Relaxed structures from a DFT study of Ag on Ir's site at the coherent twin boundary on (111) in Ir (Fm-3m)

They can include metastable forms and reference structures, such as a clean host or a free molecule. Learned potentials proposed many of the starting structures, and made any amorphous part.

A guest at one site (AgIr191), relaxed in r2SCAN:
192
Lattice="8.1569 -4.7094 0 0 9.4187 0 0 0 35.5277" pbc="T T T"
Ir 4.078 -2.355 -0.003
Ir 6.78 -2.324 -0.003
Ag 0 0 -0.003
Ir 2.754 0 -0.003
Ir 5.438 0 -0.003
Ir 6.78 2.324 -0.003
Ir 1.377 2.385 -0.003
Ir 4.078 2.355 -0.003
Ir 0 4.709 -0.003
Ir 2.719 4.709 -0.003
Ir 5.403 4.709 -0.003
Ir 1.377 7.034 -0.003
Ir 5.449 -3.146 2.21
Ir 4.079 -0.787 2.22
Ir 6.799 -0.783 2.22
Ir 2.708 1.563 2.21
Ir 5.435 1.57 2.22
Ir 1.358 3.926 2.22
Ir 4.078 3.922 2.22
Ir 0 6.292 2.21
Ir 2.721 6.28 2.22
Ir 1.38 -0.797 2.255
Ir 0 1.594 2.255
Ir 6.777 3.913 2.255
Ir 6.797 -3.924 4.447
Ir 2.721 -1.571 4.448
Ir 5.441 -1.57 4.444
Ir 1.36 0.785 4.447
Ir 4.077 0.782 4.444
Ir 6.796 0.788 4.444
Ir 0 3.141 4.448
Ir 2.716 3.14 4.444
Ir 5.436 3.139 4.448
Ir 1.361 5.497 4.444
Ir 4.08 5.491 4.444
Ir 0 7.848 4.447
Ir 4.075 -2.353 6.646
Ir 4.082 2.357 6.646
Ir 0 4.706 6.646
Ir 6.796 -2.355 6.657
Ir 0 0 6.652
Ir 2.719 0.001 6.657
Ir 5.438 0 6.653
Ir 1.361 2.355 6.657
Ir 6.798 2.354 6.657
Ir 2.719 4.709 6.653
Ir 5.437 4.71 6.657
Ir 1.359 7.063 6.657
Ir 5.44 -3.141 8.883
Ir 1.36 -0.785 8.882
Ir 4.079 -0.785 8.882
Ir 6.797 -0.784 8.882
Ir 0 1.57 8.882
Ir 2.717 1.569 8.883
Ir 5.437 1.569 8.882
Ir 1.36 3.925 8.882
Ir 4.078 3.924 8.882
Ir 6.797 3.924 8.882
Ir 0 6.281 8.883
Ir 2.719 6.279 8.882
Ir 4.079 -2.355 11.109
Ir 6.798 -2.354 11.111
Ir 0 0 11.111
Ir 2.719 -0.001 11.111
Ir 5.438 0 11.109
Ir 1.359 2.355 11.111
Ir 4.078 2.354 11.109
Ir 6.797 2.355 11.111
Ir 0 4.71 11.109
Ir 2.719 4.709 11.109
Ir 5.438 4.708 11.111
Ir 1.36 7.064 11.111
Ir 6.798 -3.925 13.319
Ir 2.719 -1.57 13.318
Ir 5.438 -1.57 13.318
Ir 1.359 0.785 13.319
Ir 4.079 0.785 13.318
Ir 6.797 0.785 13.318
Ir 0 3.14 13.318
Ir 2.719 3.14 13.318
Ir 5.437 3.139 13.318
Ir 1.359 5.494 13.318
Ir 4.078 5.494 13.318
Ir 0 7.849 13.319
Ir 5.438 -3.14 15.541
Ir 1.36 -0.785 15.541
Ir 4.078 -0.785 15.541
Ir 6.798 -0.785 15.541
Ir 0 1.57 15.541
Ir 2.719 1.57 15.541
Ir 5.438 1.57 15.541
Ir 1.359 3.924 15.541
Ir 4.079 3.924 15.541
Ir 6.797 3.924 15.541
Ir 0 6.279 15.541
Ir 2.719 6.279 15.541
Ir 4.078 -2.355 17.76
Ir 6.797 -2.355 17.76
Ir 0 0 17.76
Ir 2.719 0 17.76
Ir 5.438 0 17.76
Ir 1.36 2.355 17.76
Ir 4.078 2.355 17.76
Ir 6.797 2.355 17.76
Ir 0 4.709 17.76
Ir 2.719 4.709 17.76
Ir 5.438 4.709 17.76
Ir 1.36 7.064 17.76
Ir 6.797 -3.924 19.98
Ir 2.719 -1.57 19.98
Ir 5.438 -1.57 19.98
Ir 1.36 0.785 19.98
Ir 4.078 0.785 19.98
Ir 6.798 0.785 19.98
Ir 0 3.139 19.98
Ir 2.719 3.139 19.98
Ir 5.438 3.14 19.98
Ir 1.359 5.494 19.98
Ir 4.079 5.494 19.98
Ir 0 7.849 19.98
Ir 5.437 -3.139 22.203
Ir 1.359 -0.785 22.202
Ir 4.079 -0.785 22.202
Ir 6.797 -0.785 22.202
Ir 0 1.57 22.202
Ir 2.719 1.57 22.203
Ir 5.438 1.57 22.202
Ir 1.359 3.925 22.202
Ir 4.078 3.924 22.202
Ir 6.798 3.925 22.202
Ir 0 6.279 22.203
Ir 2.719 6.279 22.202
Ir 4.078 -2.354 24.412
Ir 6.797 -2.355 24.409
Ir 0 0 24.41
Ir 2.719 0.001 24.409
Ir 5.438 0 24.411
Ir 1.36 2.354 24.409
Ir 4.079 2.355 24.412
Ir 6.798 2.354 24.409
Ir 0 4.709 24.412
Ir 2.719 4.709 24.411
Ir 5.438 4.71 24.409
Ir 1.359 7.063 24.409
Ir 6.797 -3.924 26.639
Ir 2.717 -1.569 26.638
Ir 5.437 -1.569 26.639
Ir 1.36 0.785 26.639
Ir 4.079 0.785 26.639
Ir 6.797 0.784 26.639
Ir 0 3.137 26.638
Ir 2.719 3.14 26.639
Ir 5.44 3.141 26.638
Ir 1.36 5.494 26.639
Ir 4.078 5.495 26.639
Ir 0 7.849 26.639
Ir 4.082 -2.357 28.875
Ir 6.798 -2.354 28.864
Ir 0 0 28.869
Ir 2.719 -0.001 28.864
Ir 5.438 0 28.867
Ir 1.359 2.356 28.864
Ir 4.075 2.353 28.875
Ir 6.796 2.355 28.864
Ir 0 4.713 28.875
Ir 2.719 4.709 28.867
Ir 5.437 4.708 28.864
Ir 1.361 7.064 28.864
Ir 5.436 -3.139 31.072
Ir 1.36 -0.785 31.074
Ir 4.077 -0.782 31.077
Ir 6.796 -0.788 31.077
Ir 0 1.57 31.074
Ir 2.721 1.571 31.072
Ir 5.441 1.57 31.077
Ir 1.361 3.922 31.077
Ir 4.08 3.927 31.077
Ir 6.797 3.924 31.074
Ir 0 6.277 31.072
Ir 2.716 6.279 31.077
Ir 6.777 -3.913 33.266
Ir 2.708 -1.563 33.311
Ir 5.435 -1.57 33.3
Ir 1.38 0.797 33.266
Ir 4.079 0.787 33.3
Ir 6.799 0.783 33.3
Ir 0 3.127 33.311
Ir 2.721 3.139 33.3
Ir 5.449 3.146 33.311
Ir 1.358 5.492 33.3
Ir 4.078 5.497 33.3
Ir 0 7.825 33.266
